Relaxed structures: amorphous In47Ge20Sn17Al16 oxide

A learned potential made each cell by melting and quenching, and DFT then relaxed it at 0 K.

A cell of the glass, with its volume free (Al6Ge8In18O64Sn6), relaxed in r2SCAN+rVV10:
102
Lattice="10.9938 0 0 0 10.9938 0 0 0 10.9938" pbc="T T T"
Al 0.571 2.038 0.257
Ge 3.054 5.926 0.342
In 3.86 2.665 0.604
O 0.277 8.22 0.692
In 9.174 8.243 0.662
Ge 3.835 10.19 0.742
Al 6.143 4.591 0.752
O 4.735 5.87 0.835
O 7.072 8.542 0.783
O 7.848 3.545 0.871
O 0.22 3.634 0.984
O 9.423 6.149 1.013
Ge 9.444 0.138 1.435
O 7.81 0.88 1.447
O 4.068 8.562 1.414
O 10.887 1.051 1.533
O 4.191 0.699 1.582
O 1.834 6.088 1.602
Sn 5.739 7.467 1.759
O 5.614 3.22 1.919
O 6.806 5.728 2.006
Al 7.198 2.375 2.231
O 3.019 3.432 2.338
Sn 8.661 5.102 2.493
In 1.257 7.94 2.501
O 2.121 9.845 2.541
O 9.375 9.762 2.529
In 1.18 4.11 2.913
O 8.457 3.253 3.245
In 4.297 2.2 3.517
O 10.569 5.446 3.45
O 6.321 1.564 3.624
O 5.468 7.709 3.698
O 8.391 6.587 3.845
Ge 1.73 10.83 3.906
O 2.392 1.407 4.006
O 10.749 8.194 4.036
O 2.503 7.35 4.205
O 0.243 2.892 4.51
O 8.592 0.812 4.6
O 7.448 9.578 4.629
Sn 9.477 9.828 4.583
O 0.133 10.989 4.619
Ge 6.745 0.257 4.744
Ge 9.998 6.695 4.703
In 4.02 8.832 4.709
O 2.229 4.641 4.831
O 4.963 10.715 4.776
Sn 9.38 2.62 5.001
In 6.987 7.523 5.152
O 2.345 9.905 5.337
Ge 1.932 6.234 5.425
O 4.047 2.587 5.621
O 8.747 4.301 5.748
In 1.927 2.702 5.801
O 9.031 7.694 5.938
O 6.227 5.665 6.03
O 0.253 6.366 6.02
O 5.209 8.201 6.404
O 6.644 0.813 6.451
In 4.483 0.822 6.594
O 9.652 10.144 6.635
In 0.77 10.305 6.733
Al 7.542 4.777 6.855
O 2.822 6.595 6.929
O 9.684 2.018 7.073
O 1.592 1.116 7.281
Sn 4.853 6.401 7.264
O 1.042 3.714 7.633
In 8.303 0.392 7.692
O 3.674 10.273 7.796
O 8.213 6.022 7.861
In 9.953 7.4 7.859
O 6.769 3.636 7.997
O 4.178 4.741 8.102
O 0.557 8.815 8.137
Ge 10.697 2.767 8.324
O 4.272 1.882 8.438
In 5.299 9.29 8.532
Al 5.111 3.367 8.639
In 2.157 5.268 8.583
O 7.24 9.889 8.666
O 5.794 7.256 8.849
In 2.65 0.685 9.085
O 0.414 6.312 9.184
O 9.68 3.956 9.277
Al 7.452 6.692 9.298
O 7.793 1.453 9.494
O 10.956 1.64 9.62
O 8.858 7.673 9.657
Sn 7.794 3.4 9.832
O 2.949 7.024 9.938
In 1.36 8.388 9.963
O 7.105 5.307 10.291
O 5.464 3.407 10.381
O 5.122 10.316 10.444
O 2.635 4.431 10.501
O 2.487 10.073 10.539
In 7.163 10.678 10.657
O 2.235 1.769 10.78
In 10.749 5.232 10.789
O 9.238 10.262 10.904

A cell of the glass, with its volume free (Al6Ge7In18O64Sn7), relaxed in r2SCAN+rVV10:
102
Lattice="10.8904 0 0 0 10.8904 0 0 0 10.8904" pbc="T T T"
O 7.783 2.545 0.046
In 9.602 3.78 0.369
In 5.192 10.225 0.425
O 2.193 1.952 0.657
O 4.851 8.026 0.674
O 9.55 10.384 0.948
Sn 0.546 0.557 1.037
O 5.488 1.449 1.03
Ge 2.371 3.745 1.226
O 9.99 7.218 1.249
O 0.657 4.229 1.428
Al 7.004 2.11 1.6
Sn 0.821 6.245 1.595
O 7.072 6.837 1.698
O 2.788 5.661 1.834
O 3.652 10.806 1.904
O 9.138 4.937 2.031
O 6.387 9.65 2.156
Al 4.234 1.545 2.274
O 1.038 9.796 2.252
O 3.605 3.22 2.36
O 6.945 3.677 2.418
Ge 8.693 6.66 2.418
Sn 5.556 7.904 2.694
In 8.446 10.092 2.669
O 7.844 1.159 2.792
O 0.341 1.612 2.804
Ge 2.586 9.906 2.97
O 3.536 8.437 3.305
O 8.784 8.189 3.446
O 4.93 6.115 3.451
O 0.869 6.659 3.521
In 5.226 4.018 3.552
Al 8.331 4.101 3.562
O 5.112 1.869 3.757
In 2.934 6.445 3.879
O 8.103 5.841 3.999
Ge 0.449 2.687 4.144
O 9.982 3.831 4.17
O 2.475 0.196 4.319
O 1.689 3.883 4.584
In 6.785 1.105 4.744
O 6.355 8.143 4.689
O 7.463 3.247 4.927
O 8.609 0.046 5.117
O 5.244 10.467 5.065
In 0.247 5.437 5.172
Sn 8.128 7.357 5.33
O 4.915 4.144 5.591
Ge 3.591 10.82 5.616
O 0.115 1.871 5.714
O 10.069 7.123 5.75
O 2.374 6.336 5.923
Al 5.313 8.861 5.969
O 3.462 9.098 6.099
Ge 9.874 0.551 6.226
O 0.179 10.234 6.543
Sn 6.612 3.649 6.672
O 7.396 5.888 6.747
O 4.812 7.258 6.707
O 6.291 1.643 6.807
In 3.454 4.715 6.888
O 10.57 4.759 7.036
O 8.245 8.475 6.999
O 3.517 0.785 7.124
Al 3.007 7.621 7.106
In 10.452 8.465 7.317
O 5.9 9.677 7.488
O 9.392 1.434 7.722
Al 5.915 6.348 7.65
In 0.153 2.836 7.786
O 1.657 8.458 7.925
O 2.053 3.852 8.024
O 5.356 4.733 8.037
Sn 5.299 0.608 8.249
O 7.8 3.611 8.267
In 9.001 5.39 8.316
O 3.114 6.388 8.511
O 1.335 1.376 8.723
Sn 7.415 9.057 8.737
In 1.989 10.34 8.689
O 10.249 7.073 8.906
In 1.12 5.726 8.985
O 6.261 7.317 9.044
O 9.322 9.815 8.967
O 4.934 2.352 9.213
In 2.882 2.459 9.506
O 10.542 4.276 9.502
O 3.988 10.592 9.579
O 6.804 10.848 9.659
In 8.855 0.856 9.778
In 6.353 3.803 9.867
O 8.021 5.42 10.246
O 2.916 4.322 10.529
O 0.925 10.037 10.465
O 7.887 8.26 10.577
In 10.17 8.666 10.594
In 3.641 6.428 10.725
Ge 6.88 6.734 10.737
O 1.501 6.941 10.743
O 10.329 1.849 10.837
O 5.522 5.491 10.854

A cell of the glass, with its volume free (Al6Ge8In18O64Sn6), relaxed in r2SCAN+rVV10:
102
Lattice="10.8108 0 0 0 10.8108 0 0 0 10.8108" pbc="T T T"
O 2.908 8.024 0.285
In 0.639 8.312 0.263
O 3.247 10.759 0.365
O 4.309 5.951 0.49
O 6.75 4.601 0.66
O 0.813 6.209 0.742
O 5.982 1.431 1.026
O 9.365 2.117 1.115
Ge 6.954 8.241 1.163
In 2.31 3.481 1.437
O 1.222 1.695 1.576
O 5.236 8.6 1.609
O 8.079 9.539 1.581
O 9.176 4.756 1.707
Al 3.792 7.374 1.68
In 7.87 0.838 1.782
O 0.476 9.603 1.836
O 7.669 6.92 1.98
Ge 10.688 5.57 2.058
In 2.218 10.652 2.18
O 4.077 3.606 2.463
Sn 7.281 5.025 2.575
O 0.735 4.142 2.717
Sn 5.341 2.041 2.941
O 7.091 3.034 2.939
O 3.041 8.701 2.871
O 3.144 6.251 2.977
O 10.419 7.009 3.022
In 9.698 9.094 2.979
O 3.825 0.647 3.214
In 10.509 2.201 3.165
O 6.558 0.401 3.448
O 9.366 0.357 3.39
In 4.972 9.721 3.701
Ge 4.048 4.965 3.839
O 5.737 5.281 3.809
O 5.957 7.949 4.028
O 8.49 5.35 4.417
O 1.137 1.187 4.508
Sn 2.385 7.71 4.538
O 8.95 2.61 4.702
O 8.717 8.48 4.743
O 0.618 8.927 4.709
O 2.922 3.916 4.762
In 8.031 0.628 5.04
O 4.985 2.12 4.969
O 1.137 6.154 5.089
In 9.924 6.784 5.071
Ge 7.06 8.201 5.316
O 3.672 9.121 5.309
Ge 8.23 4 5.511
O 3.814 6.148 5.517
In 2.937 1.862 5.557
O 6.645 9.885 5.752
Sn 0.511 10.563 5.882
O 6.634 4.027 6.25
Sn 2.23 5.011 6.38
O 9.647 0.606 6.48
Al 5.765 2.529 6.482
O 7.1 7 6.596
O 2.359 0.035 6.663
O 2.137 7.842 6.795
O 7.069 1.385 6.869
O 9.286 3.96 6.943
O 1.896 3.134 7.04
O 9.8 6.941 7.14
Ge 3.325 9.233 7.083
In 5.208 6.299 7.167
O 4.372 2.249 7.472
O 4.941 8.509 7.585
O 0.089 9.317 7.598
Ge 0.586 7.49 7.698
O 0.869 5.514 7.825
In 6.438 10.21 7.797
In 8.807 2.026 7.969
O 3.499 5.19 8.099
O 8.183 9.176 8.066
Al 10.144 4.748 8.285
Sn 3.089 3.132 8.75
In 7.906 7.168 8.832
O 3.157 9.681 8.789
Ge 9.702 9.709 8.94
O 6.13 5.827 8.965
O 10.181 3.189 9.271
O 1.29 7.546 9.261
O 5.598 0.256 9.437
O 9.226 0.532 9.381
O 1.931 1.634 9.381
O 9.047 5.53 9.404
O 7.372 2.582 9.475
Al 2.253 10.795 9.729
O 4.752 3.295 10.01
In 2.551 6.122 10.028
O 9.563 8.326 10.039
O 0.604 10.279 10.035
Al 5.892 1.883 10.128
O 6.557 8.285 10.246
O 2.128 4.106 10.305
Al 5.462 4.969 10.375
In 4.611 9.341 10.364
In 0.031 1.532 10.509
In 8.554 3.874 10.664

A cell of the glass, with its volume free (Al6Ge7In18O64Sn7), relaxed in r2SCAN+rVV10:
102
Lattice="10.9134 0 0 0 10.9134 0 0 0 10.9134" pbc="T T T"
O 3.952 9.579 0.001
O 5.154 0.974 0.121
O 8.381 6.822 0.066
O 9.616 1.627 0.271
O 1.847 1.551 0.478
O 6.571 9.669 0.601
In 7.588 4.968 0.809
In 8.074 0.077 1.012
Ge 2.306 3.283 1.07
O 2.988 4.966 1.101
O 0.177 6.778 1.071
In 3.479 0.443 1.214
O 7.021 2.952 1.162
O 9.714 4.673 1.325
In 10.7 8.89 1.261
Sn 5.256 8.58 1.546
O 3.805 2.537 1.813
Sn 2.297 6.71 1.813
In 10.125 2.705 1.967
O 1.703 8.594 2.31
O 9.024 9.465 2.39
O 1.163 3.279 2.486
O 4.166 7.106 2.473
Ge 10.427 5.8 2.554
O 7.239 1.002 2.69
O 4.239 10.001 2.674
O 7.125 4.848 2.874
O 6.635 7.918 2.879
O 10.288 1 3.047
Al 6.914 2.882 3.045
O 1.168 5.871 3.306
O 9.455 6.962 3.389
O 2.258 0.683 3.546
Al 8.243 8.245 3.552
O 10.029 4.42 3.792
Sn 2.6 9.584 3.809
In 5.863 6.149 3.863
In 3.78 2.192 4.042
O 5.56 3.079 4.081
In 8.504 0.364 4.151
Al 0.559 0.766 4.33
O 8.292 2.573 4.358
O 0.661 9.836 4.435
Sn 0.956 4.016 4.539
O 2.889 4.01 4.709
O 8.496 9.325 4.994
O 7.541 6.993 5.12
In 9.122 5.706 5.329
O 0.801 2.185 5.434
O 4.748 6.373 5.546
O 3.294 9.174 5.581
O 9.963 0.477 5.681
O 3.994 1.233 5.879
Ge 8.061 2.757 6.097
Sn 10.478 9.432 6.09
O 0.041 4.949 6.163
O 10.529 7.425 6.171
O 7.69 4.464 6.382
O 2.283 6.68 6.443
O 6.943 1.478 6.51
In 3.6 4.824 6.476
In 7.365 8.252 6.783
Sn 3.994 7.736 6.921
Al 10.87 1.393 7.05
Al 5.269 1.775 7.036
O 0.974 10.679 7.035
Ge 0.723 6.296 7.143
In 3.055 10.714 7.099
O 9.459 2.615 7.214
O 4.975 3.511 7.16
O 5.518 8.963 7.185
O 9.123 9.217 7.596
O 1.99 4.586 7.888
In 6.409 4.729 8.136
O 4.469 6.096 8.18
O 4.608 0.641 8.272
O 7.291 6.6 8.323
O 2.978 8.891 8.349
O 1.207 1.901 8.477
O 9.954 0.598 8.603
O 0.231 6.644 8.766
O 6.56 2.778 9.001
Ge 1.926 3.374 9.104
O 7.271 9.003 9.14
Ge 8.784 10.146 9.074
In 8.624 2.353 9.277
O 7.608 0.477 9.643
In 5.622 10.372 9.634
O 8.687 4.356 9.784
Ge 7.136 7.421 9.901
O 3.482 3.388 10.012
Al 2.586 8.832 10.061
In 0.396 0.65 10.203
In 3.99 5.804 10.188
In 10.328 5.531 10.252
O 0.969 3.893 10.542
O 5.78 4.804 10.513
Sn 5.472 2.826 10.716
O 2.591 7.218 10.745
O 5.565 7.346 10.734
O 1.215 9.728 10.71
O 9.513 9.791 10.65

A cell of the glass, with its volume free (Al6Ge8In18O64Sn6), relaxed in r2SCAN+rVV10:
102
Lattice="10.9623 0 0 0 10.9623 0 0 0 10.9623" pbc="T T T"
O 6.612 4.05 0.026
O 3.537 4.831 0.487
O 3.286 10.091 0.601
In 8.479 7.748 0.692
Sn 5.223 9.65 0.709
Al 10.952 5.039 0.778
O 1.267 3.653 1.153
O 4.827 2.394 1.443
O 4.95 7.51 1.428
O 8.939 0.813 1.482
O 7.138 9.394 1.49
Ge 5.952 3.675 1.594
O 0.99 6.308 1.67
O 0.832 9.793 1.846
In 9.322 2.731 2.009
O 7.679 6.195 2.052
O 9.683 8.473 2.145
Ge 2.564 10.039 2.181
O 10.009 4.611 2.284
In 2.603 5.027 2.326
Ge 6.026 6.625 2.459
O 7.338 3.268 2.647
O 5.249 5.033 2.667
Sn 0.524 7.913 2.737
O 4.827 10.184 2.703
In 10.049 10.622 2.848
O 2.541 0.597 3.083
O 2.547 8.397 3.076
In 4.476 1.407 3.213
O 10.352 1.67 3.532
O 3.009 3.257 3.477
O 6.614 0.871 3.638
Sn 6.68 9.843 3.56
In 8.926 5.671 3.715
O 6.353 7.759 3.73
In 1.315 2.188 3.996
O 2.667 5.937 4.243
O 8.562 9.877 4.177
O 10.488 6.99 4.333
Sn 7.125 2.505 4.633
O 0.262 9.776 4.552
Al 3.082 7.941 4.748
O 5.193 2.66 4.84
O 8.489 3.931 4.867
O 0.652 3.854 5.101
In 3.831 4.259 5.118
O 3.199 9.725 5.315
O 7.811 6.547 5.434
O 4.517 7.25 5.478
Al 6.269 7.63 5.535
O 6.213 9.455 5.54
In 9.632 8.881 5.617
In 0.971 5.815 5.697
Al 1.556 10.342 5.661
O 1.66 1.12 5.762
O 1.612 7.8 5.767
O 8.155 1.755 6.23
In 9.946 3.236 6.179
O 5.058 5.059 6.538
O 10.13 5.343 6.709
In 4.623 9.992 6.886
O 3.126 3.492 7.01
Ge 8.606 6.166 7.022
O 9.339 10.412 7.194
Al 4.507 6.699 7.276
O 6.224 7.374 7.316
O 9.004 7.857 7.411
O 1.178 9.854 7.354
Ge 8.022 0.572 7.532
Al 1.937 8.206 7.473
O 2.207 6.2 7.627
In 2.11 1.811 7.703
O 10.875 2.262 7.699
O 3.69 8.291 7.733
O 3.767 0.539 8.034
Ge 4.593 3.991 8.008
O 6.564 10.633 8.005
O 5.912 2.842 8.108
O 8.004 5 8.19
O 0.603 7.77 8.71
O 4.576 5.635 8.781
In 7.038 8.452 8.811
In 10.501 9.561 8.793
O 8.386 1.421 9.07
In 5.151 1.394 9.34
Ge 1.637 6.439 9.327
O 3.748 3.103 9.533
Sn 10.404 2.018 9.599
O 1.452 2.237 9.812
O 1.041 4.924 10.007
O 5.316 8.673 9.952
O 8.654 9.121 9.959
O 10.447 0.135 10.17
Sn 8.141 5.016 10.171
O 7.094 6.756 10.304
O 2.646 7.306 10.387
In 4.592 6.659 10.522
Ge 2.362 3.648 10.614
In 8.147 0.035 10.783
O 6.07 0.358 10.826
O 9.583 3.458 10.767
O 9.693 6.087 10.899

A cell of the glass, with its volume free (Al6Ge7In16O61Sn7), relaxed in r2SCAN+rVV10:
97
Lattice="10.6184 0 0 0 10.6184 0 0 0 10.6184" pbc="T T T"
O 5 4.51 0.003
O 7.313 6.867 0.029
O 5.831 1.653 0.062
O 2.568 3.063 0.12
O 10.063 2.506 0.262
O 9.007 8.769 0.604
Sn 9.502 6.832 0.697
O 6.135 9.357 0.747
Ge 3.278 7.422 0.753
O 2.223 8.948 0.861
O 2.357 5.976 0.985
O 8.078 0.919 1.185
O 7.518 3.941 1.218
O 10.287 4.966 1.252
Ge 5.785 4.087 1.568
Sn 6.196 0.558 1.764
In 10.09 0.915 1.787
In 3.106 2.189 1.94
In 6.296 7.467 1.934
O 4.105 0.253 1.994
O 4.184 7.889 2.218
O 1.582 0.712 2.27
O 0.181 7.495 2.262
O 5.161 2.68 2.368
O 8.328 6.411 2.441
Ge 2.657 9.9 2.397
O 5.524 5.535 2.5
Sn 9.023 4.341 2.687
In 1.55 5.815 2.856
O 2.45 3.789 3.133
O 7.401 8.873 3.073
O 9.517 2.441 3.209
Sn 9.233 8.14 3.291
O 9.929 10.048 3.565
O 6.697 0.647 3.75
O 2.266 9.025 3.841
O 10.514 5.139 3.905
O 7.512 4.077 3.983
Al 6.494 9.553 4.432
O 2.807 6.197 4.488
O 5.803 7.454 4.505
O 3.508 1.71 4.552
In 7.914 2.149 4.625
In 6.074 5.415 4.587
Sn 3.798 7.913 4.626
O 4.744 9.733 4.591
Ge 3.103 3.388 4.706
O 9.093 7.348 5.103
Ge 10.392 10.495 5.197
O 4.572 4.159 5.357
O 1.182 0.872 5.524
Al 4.204 0.473 5.582
Sn 10.233 5.796 5.747
O 9.169 0.965 5.885
O 7.316 9.454 5.949
O 2.037 3.819 6.049
O 9.59 3.951 6.138
O 0.253 9.252 6.343
O 5.571 1.15 6.417
O 6.888 5.447 6.521
In 0.45 2.55 6.625
O 3.865 7.49 6.641
O 7.479 2.768 6.703
In 7.585 7.547 6.742
O 1.062 6.579 6.787
O 3.305 10.213 6.817
In 2.922 5.646 6.943
In 5.484 3.164 7.027
Al 1.586 10.21 7.129
In 7.523 0.464 7.27
Al 8.215 4.387 7.29
O 9.091 6.122 7.457
O 0.968 0.971 8.071
O 4.643 4.805 8.094
In 10.538 7.772 8.153
In 4.288 8.791 8.245
O 8.699 8.843 8.293
O 6.236 7.758 8.375
O 4.284 2.349 8.637
O 10.518 3.192 8.561
O 1.613 8.995 8.559
O 6.132 10.35 8.746
O 2.318 4.779 8.844
O 8.712 1.103 8.931
O 7.49 4.163 8.932
In 6.128 5.818 9.222
Al 4.901 0.867 9.423
Ge 10.429 1.507 9.362
Ge 3.676 3.829 9.504
O 3.552 10.419 9.643
O 0.016 6.455 9.762
O 4.152 7.372 9.881
Sn 7.426 8.908 9.866
Al 1.893 9.954 10.006
In 0.723 4.388 10.136
In 7.863 2.517 10.302
O 0.449 0.209 10.476
